Relaxed point defects in ZnAl2GeN4 (I-42m)

Each is one defect in a periodic cell, named by the atoms that it adds and removes. Nearby atoms may have rearranged, and its site needn't be the most stable one. Unless it was free, the lattice is the bulk crystal's, which may come from another functional.

Ge in place of one Al atom (Al39Ge21N80Zn20, charge +1), relaxed in r2SCAN+rVV10:
160
Lattice="8.9087 4.4543 -8.71 4.4543 -8.9087 -8.71 -4.4543 8.9087 -8.71" pbc="T T T"
N 7.866 3.413 -22.92
Zn 6.674 2.223 -21.772
Ge 8.889 4.442 -21.753
Zn 6.656 6.668 -21.75
N 7.862 1.049 -20.632
N 5.499 3.41 -20.629
N 7.858 5.506 -20.627
N 5.499 7.862 -20.631
Al 6.681 0.001 -19.598
Al 4.455 2.227 -19.596
Al 8.907 2.227 -19.597
Al 6.675 4.452 -19.588
Al 4.451 6.681 -19.593
Al 6.678 8.906 -19.594
N 7.728 -1.181 -18.563
N 5.634 1.182 -18.562
N 10.092 1.183 -18.566
N 3.268 3.277 -18.556
N 7.73 3.275 -18.564
N 5.632 5.635 -18.561
N 5.634 10.089 -18.566
Ge 11.123 -2.208 -17.44
Zn 4.459 -0.002 -17.422
Zn 8.904 0.005 -17.427
Ge 2.24 2.207 -17.439
Ge 6.684 2.227 -17.419
Zn 4.459 4.454 -17.413
Ge 6.68 6.68 -17.417
Zn 4.456 8.907 -17.421
N 7.727 -3.272 -16.277
N 12.191 -3.274 -16.279
N 1.178 -1.178 -16.274
N 5.632 -1.18 -16.274
N 10.094 -1.183 -16.274
N 3.268 1.185 -16.272
N 7.732 1.18 -16.275
N 1.172 3.275 -16.279
N 5.637 3.273 -16.274
N 3.27 5.631 -16.275
N 7.728 5.635 -16.275
N 5.633 7.727 -16.275
N 3.274 10.089 -16.275
Al 2.242 -0.015 -15.256
Al 11.12 0.015 -15.256
Al 11.121 -4.469 -15.227
Al 4.452 -2.228 -15.242
Al 8.902 -2.228 -15.243
Al 6.682 0 -15.244
Ge 0 2.227 -15.241
Al 4.461 2.229 -15.241
Al 8.91 2.228 -15.242
Al 2.242 4.47 -15.227
Al 6.685 4.454 -15.241
Al 4.456 6.681 -15.241
Al 2.228 8.909 -15.24
Al 6.68 8.906 -15.241
Al 4.455 11.128 -15.242
N 5.499 -3.405 -14.209
N 9.957 -3.405 -14.21
N 3.402 -1.043 -14.207
N 7.862 -1.046 -14.21
N 5.5 1.045 -14.21
N 9.96 1.043 -14.207
N 1.048 1.056 -14.203
N -1.047 3.4 -14.204
N 3.407 3.408 -14.21
N 7.864 3.406 -14.209
N 1.043 5.496 -14.209
N 5.502 5.499 -14.208
N 3.407 7.86 -14.209
N 1.046 9.958 -14.211
N 5.5 9.954 -14.207
Ge 4.455 -4.454 -13.067
Ge 8.904 -4.454 -13.062
Zn 2.228 -2.234 -13.064
Zn 6.68 -2.227 -13.066
Ge 4.457 0 -13.065
Ge 8.905 -0.001 -13.065
Zn 6.681 2.227 -13.068
Ge 4.46 4.457 -13.061
Zn 2.231 6.687 -13.059
Zn 6.683 6.684 -13.064
Ge 0 8.912 -13.064
Ge 4.453 8.906 -13.064
Zn 2.255 2.243 -13.04
Ge 0.02 4.467 -13.043
N 5.502 -5.5 -11.921
N 3.41 -3.406 -11.92
N 7.86 -3.407 -11.919
N 1.05 -1.04 -11.925
N 5.501 -1.045 -11.921
N 3.409 1.047 -11.921
N 7.86 1.045 -11.922
N 1.05 3.402 -11.917
N 5.502 3.407 -11.919
N -1.05 5.495 -11.925
N 3.409 5.499 -11.918
N 7.862 5.5 -11.921
N 1.045 7.862 -11.921
N 5.501 7.861 -11.918
N -1.048 9.959 -11.92
Al 4.455 -6.682 -10.898
Al 6.678 -4.452 -10.89
Al 2.226 -4.448 -10.895
Al 4.454 -2.224 -10.889
Al 2.231 0.003 -10.882
Al 6.681 0 -10.887
Al 0 2.227 -10.875
Al 4.457 2.227 -10.883
Al 8.908 2.224 -10.891
Al 2.233 4.456 -10.878
Al 6.684 4.451 -10.891
Al 0 6.684 -10.886
Al 4.453 6.682 -10.886
Al -2.226 8.904 -10.895
N 5.629 -7.732 -9.855
N 3.278 -5.633 -9.857
N 5.634 -3.274 -9.852
N 3.276 -1.178 -9.853
N 7.726 -1.181 -9.853
N 1.182 1.18 -9.852
N 5.636 1.18 -9.852
N -1.183 3.273 -9.854
N 3.276 3.273 -9.852
N 7.727 3.272 -9.854
N 1.178 5.634 -9.855
N -1.182 7.728 -9.854
N 5.64 5.631 -9.847
Zn 4.439 -4.431 -8.734
Ge 2.227 -2.222 -8.712
Ge 6.68 -2.224 -8.708
Zn 0.001 0.001 -8.706
Zn 4.454 0.003 -8.704
Ge 2.227 2.229 -8.706
Ge 6.682 2.223 -8.709
Zn 8.919 4.426 -8.734
Zn -0.004 4.455 -8.708
Zn 4.45 4.452 -8.706
Ge -2.227 6.678 -8.712
Ge 2.224 6.683 -8.71
N 3.276 -3.276 -7.564
N 1.184 -1.181 -7.564
N 5.635 -1.181 -7.563
N 3.274 1.184 -7.564
N 1.179 3.276 -7.566
N 5.64 3.278 -7.566
N -1.185 5.637 -7.564
Al 4.453 -2.22 -6.531
Al 2.228 0.003 -6.531
Al -0.001 2.228 -6.532
Al 4.453 2.229 -6.532
Al 2.224 4.457 -6.534
N 3.408 -1.046 -5.497
N 1.046 1.048 -5.5
N -1.047 3.408 -5.499
N 3.409 3.413 -5.501
Zn 2.226 -2.222 -4.354
Ge 0 0 -4.358
Zn 2.228 2.229 -4.361
N 1.044 -1.047 -3.211

Al in place of one Ge atom (Al41Ge19N80Zn20, charge -1), relaxed in r2SCAN+rVV10:
160
Lattice="8.9087 4.4543 -8.71 4.4543 -8.9087 -8.71 -4.4543 8.9087 -8.71" pbc="T T T"
N 7.867 3.412 -22.928
Zn 6.708 2.255 -21.792
Zn 6.709 6.655 -21.758
N 7.863 1.047 -20.627
N 5.501 3.409 -20.627
N 7.866 5.496 -20.623
N 5.501 7.861 -20.63
Al 6.685 0.005 -19.6
Al 4.46 2.231 -19.6
Al 8.923 2.249 -19.612
Al 6.702 4.469 -19.611
Al 4.458 6.678 -19.597
N 7.727 -1.181 -18.565
N 5.635 1.179 -18.564
N 10.087 1.177 -18.558
N 3.274 3.274 -18.566
N 7.726 3.272 -18.558
N 5.629 5.632 -18.556
N 5.637 10.09 -18.568
Ge 11.137 -2.23 -17.418
Zn 0 0 -17.414
Zn 4.454 0.001 -17.417
Zn 8.909 0.001 -17.423
Ge 2.228 2.228 -17.418
Ge 6.684 2.228 -17.422
Zn 4.455 4.451 -17.418
Ge 6.681 6.682 -17.422
Zn 4.457 8.91 -17.422
N 7.728 -3.272 -16.275
N 12.181 -3.272 -16.282
N 1.182 -1.183 -16.282
N 5.635 -1.182 -16.275
N 10.088 -1.181 -16.276
N 3.277 1.178 -16.282
N 7.727 1.179 -16.273
N 1.178 3.279 -16.284
N 5.635 3.272 -16.272
N 3.273 5.636 -16.273
N 7.727 5.635 -16.273
N 5.635 7.729 -16.274
N 3.277 10.084 -16.284
Al 11.158 -4.469 -15.228
Al 4.449 -2.223 -15.24
Al 8.914 -2.231 -15.24
Al 2.205 0.014 -15.228
Al 6.68 -0.001 -15.241
Al 0.015 2.206 -15.229
Al 4.45 2.224 -15.243
Al 8.91 2.225 -15.243
Al 2.224 4.45 -15.244
Al 6.68 4.455 -15.242
Al 4.454 6.684 -15.241
Al 2.23 8.913 -15.243
Al 4.44 11.156 -15.229
N 5.5 -3.407 -14.21
N 9.956 -3.409 -14.213
N 3.407 -1.046 -14.213
N 7.863 -1.048 -14.21
N 1.042 1.043 -14.218
N 5.499 1.045 -14.21
N 9.956 1.044 -14.21
N -1.045 3.407 -14.213
N 3.407 3.408 -14.21
N 7.863 3.407 -14.21
N 1.047 5.499 -14.208
N 5.501 5.502 -14.207
N 3.407 7.863 -14.208
N 1.047 9.955 -14.21
N 5.5 9.956 -14.213
Ge 4.452 -4.45 -13.064
Ge 8.919 -4.454 -13.065
Zn 6.682 -2.227 -13.064
Al 0 0 -13.065
Ge 4.444 -0.001 -13.065
Ge 8.911 -0.004 -13.064
Zn 2.201 2.2 -13.082
Zn 6.676 2.226 -13.068
Ge 0 4.444 -13.065
Ge 4.45 4.452 -13.067
Zn 2.227 6.681 -13.066
Zn 6.68 6.687 -13.062
Ge 0.004 8.911 -13.067
Ge 4.454 8.918 -13.065
Zn 2.2 -2.201 -13.048
N 5.502 -5.501 -11.923
N 3.408 -3.408 -11.921
N 7.863 -3.407 -11.922
N 1.042 -1.042 -11.912
N 5.499 -1.047 -11.922
N 3.407 1.045 -11.917
N 7.861 1.047 -11.923
N 1.046 3.407 -11.917
N 5.498 3.407 -11.921
N -1.045 5.499 -11.92
N 3.407 5.5 -11.92
N 7.861 5.5 -11.921
N 1.047 7.863 -11.92
N 5.499 7.864 -11.92
N -1.044 9.955 -11.921
Al 4.455 -6.681 -10.888
Al 6.684 -4.454 -10.89
Al 2.224 -4.45 -10.887
Al 4.45 -2.225 -10.887
Al 2.206 -0.015 -10.901
Al 6.679 -0.001 -10.889
Al -0.014 2.205 -10.902
Al 4.448 2.223 -10.889
Al 8.908 2.226 -10.888
Al -2.224 4.449 -10.887
Al 2.223 4.448 -10.891
Al 6.679 4.453 -10.887
Al 0.001 6.68 -10.889
Al 4.453 6.682 -10.889
Al -2.225 8.91 -10.887
N 5.635 -7.728 -9.857
N 3.272 -5.636 -9.859
N 5.636 -3.273 -9.857
N 7.727 -1.182 -9.857
N 5.634 1.18 -9.856
N 3.274 3.275 -9.854
N 7.728 3.273 -9.857
N 1.182 5.635 -9.855
N 5.633 5.635 -9.857
N -1.178 7.727 -9.857
N 3.28 -1.178 -9.846
N 1.183 1.182 -9.848
N -1.178 3.277 -9.848
Zn 4.451 -4.456 -8.712
Ge 2.228 -2.228 -8.712
Ge 6.681 -2.227 -8.71
Zn 0 0 -8.716
Zn 4.453 0.003 -8.708
Ge 2.225 2.226 -8.712
Ge 6.681 2.226 -8.708
Zn -0.001 4.454 -8.714
Zn 4.455 4.453 -8.707
Ge -2.228 6.684 -8.708
Ge 2.227 6.681 -8.71
N 3.274 -3.274 -7.564
N 1.181 -1.181 -7.563
N 5.636 -1.181 -7.564
N 3.273 1.183 -7.562
N 1.181 3.276 -7.563
N 5.631 3.276 -7.572
N -1.179 5.635 -7.566
Al 2.231 -4.46 -6.531
Al 4.455 -2.23 -6.531
Al 2.228 -0.001 -6.532
Al -0.001 2.229 -6.534
Al 4.459 2.23 -6.534
Al -2.231 4.46 -6.531
Al 2.228 4.455 -6.531
N 3.407 -1.048 -5.498
N 1.046 1.047 -5.499
N -1.047 3.41 -5.5
N 3.41 3.409 -5.5
Zn 2.229 -2.233 -4.352
Ge 0 0 -4.355
Zn 2.233 2.229 -4.358
N 1.047 -1.047 -3.211

Zn in place of one Al atom (Al39Ge20N80Zn21, charge -1), relaxed in r2SCAN+rVV10:
160
Lattice="8.9087 4.4543 -8.71 4.4543 -8.9087 -8.71 -4.4543 8.9087 -8.71" pbc="T T T"
N 7.861 3.403 -22.919
Zn 6.685 2.227 -21.785
Zn 6.686 6.685 -21.772
N 7.859 1.046 -20.629
N 5.508 3.404 -20.637
N 7.865 5.493 -20.628
N 5.488 7.871 -20.617
Al 6.681 0 -19.598
Al 4.461 2.224 -19.608
Al 8.906 2.22 -19.587
Al 6.684 4.455 -19.603
Al 4.452 6.685 -19.597
N 7.727 -1.179 -18.567
N 5.635 1.178 -18.567
N 10.087 1.174 -18.56
N 3.294 3.27 -18.588
N 7.722 3.272 -18.562
N 5.636 5.636 -18.567
N 5.635 10.094 -18.565
Ge 11.129 -2.245 -17.421
Zn 4.452 0.006 -17.411
Zn 8.912 -0.006 -17.416
Ge 2.231 2.243 -17.42
Ge 6.674 2.228 -17.42
Zn 4.447 4.455 -17.424
Zn 8.907 4.455 -17.426
Ge 6.682 6.685 -17.425
Zn 4.456 8.913 -17.424
N 12.114 -3.354 -16.345
N 7.732 -3.278 -16.274
N 1.185 -1.184 -16.28
N 5.641 -1.183 -16.277
N 10.086 -1.181 -16.277
N 3.276 1.18 -16.276
N 7.722 1.181 -16.278
N 5.631 3.277 -16.275
N 1.246 3.353 -16.345
N 7.727 5.637 -16.278
N 3.29 5.655 -16.275
N 5.643 7.736 -16.278
N 3.276 10.09 -16.274
Al 2.231 4.461 -15.25
Al 11.131 -4.461 -15.249
Al 4.466 -2.235 -15.244
Al 8.918 -2.23 -15.242
Al 2.233 -0.006 -15.236
Al 6.682 -0.001 -15.241
Al 11.13 0.003 -15.237
Zn -0.001 2.225 -15.239
Al 4.445 2.229 -15.243
Al 8.896 2.233 -15.245
Al 6.675 4.46 -15.244
Al 4.461 6.693 -15.243
Al 2.227 8.908 -15.247
Al 4.457 11.145 -15.244
N 5.509 -3.416 -14.209
N 9.953 -3.412 -14.205
N 3.427 -1.065 -14.212
N 7.863 -1.049 -14.213
N 5.498 1.047 -14.214
N 9.935 1.062 -14.213
N 3.411 3.413 -14.208
N 7.854 3.415 -14.21
N 1.047 5.504 -14.209
N 5.502 5.51 -14.208
N 3.41 7.869 -14.209
N 1.044 9.947 -14.21
N 5.506 9.96 -14.211
N 1.126 0.977 -14.14
N -1.127 3.476 -14.139
Ge 4.458 -4.456 -13.061
Ge 8.911 -4.457 -13.066
Zn 2.228 -2.221 -13.058
Zn 6.685 -2.228 -13.066
Ge 0.016 -0.007 -13.064
Ge 4.454 -0.002 -13.066
Ge 8.907 0.001 -13.066
Zn 2.223 2.225 -13.068
Zn 6.674 2.228 -13.068
Ge -0.015 4.46 -13.064
Ge 4.451 4.457 -13.067
Ge 8.904 4.454 -13.061
Zn 2.222 6.68 -13.073
Zn 6.682 6.686 -13.059
Ge -0.003 8.899 -13.067
Ge 4.456 8.917 -13.067
N 5.502 -5.504 -11.918
N 3.41 -3.41 -11.918
N 7.865 -3.408 -11.922
N 1.043 -1.068 -11.896
N 5.505 -1.048 -11.924
N 3.419 1.038 -11.909
N 7.856 1.048 -11.925
N 1.044 3.414 -11.919
N 5.496 3.407 -11.923
N -1.043 5.522 -11.897
N 3.401 5.504 -11.927
N 7.86 5.502 -11.918
N 1.048 7.862 -11.919
N 5.497 7.868 -11.923
N -1.045 9.949 -11.925
Al 4.454 -6.683 -10.877
Al 2.228 -4.458 -10.883
Al 6.688 -4.457 -10.887
Al 4.459 -2.225 -10.888
Al 2.227 -0.007 -10.889
Al 6.681 0 -10.889
Al 0 2.227 -10.9
Al 4.456 2.223 -10.887
Al 8.903 2.225 -10.89
Al -2.226 4.461 -10.89
Al 2.224 4.452 -10.894
Al 6.674 4.455 -10.886
Al 0.002 6.689 -10.877
Al 4.447 6.683 -10.898
Al -2.229 8.912 -10.883
N 5.641 -7.725 -9.857
N 3.265 -5.64 -9.859
N 5.643 -3.263 -9.868
N 3.276 -1.184 -9.853
N 7.728 -1.176 -9.853
N 1.179 1.179 -9.858
N 5.633 1.176 -9.853
N -1.18 3.274 -9.86
N 3.272 3.272 -9.856
N 7.719 3.262 -9.868
N 1.187 5.637 -9.853
N 5.612 5.636 -9.878
N -1.177 7.736 -9.849
Zn 4.451 -8.903 -8.711
Zn 4.455 -4.461 -8.714
Ge 2.226 -2.23 -8.709
Ge 6.683 -2.227 -8.71
Zn 4.454 -0.002 -8.708
Ge 2.225 2.223 -8.715
Ge 6.68 2.226 -8.71
Zn 4.461 4.45 -8.712
Zn 0.002 4.452 -8.719
Ge -2.225 6.684 -8.71
Ge 2.235 6.679 -8.71
N 3.269 -3.272 -7.57
N 1.172 -1.181 -7.568
N 5.633 -1.183 -7.564
N 3.264 1.173 -7.565
N 1.181 3.272 -7.568
N 5.619 3.252 -7.563
N -1.172 5.633 -7.57
Al 4.452 -2.238 -6.534
Al 2.22 -0.007 -6.532
Al -0.001 2.227 -6.533
Al 4.447 2.215 -6.532
Al 2.233 4.448 -6.534
Al -2.221 4.46 -6.533
N 3.402 -1.053 -5.501
N 1.043 1.044 -5.499
N -1.044 3.409 -5.499
N 3.407 3.399 -5.498
Zn 2.226 2.223 -4.353
Zn 2.224 -2.237 -4.35
N 1.044 -1.045 -3.209
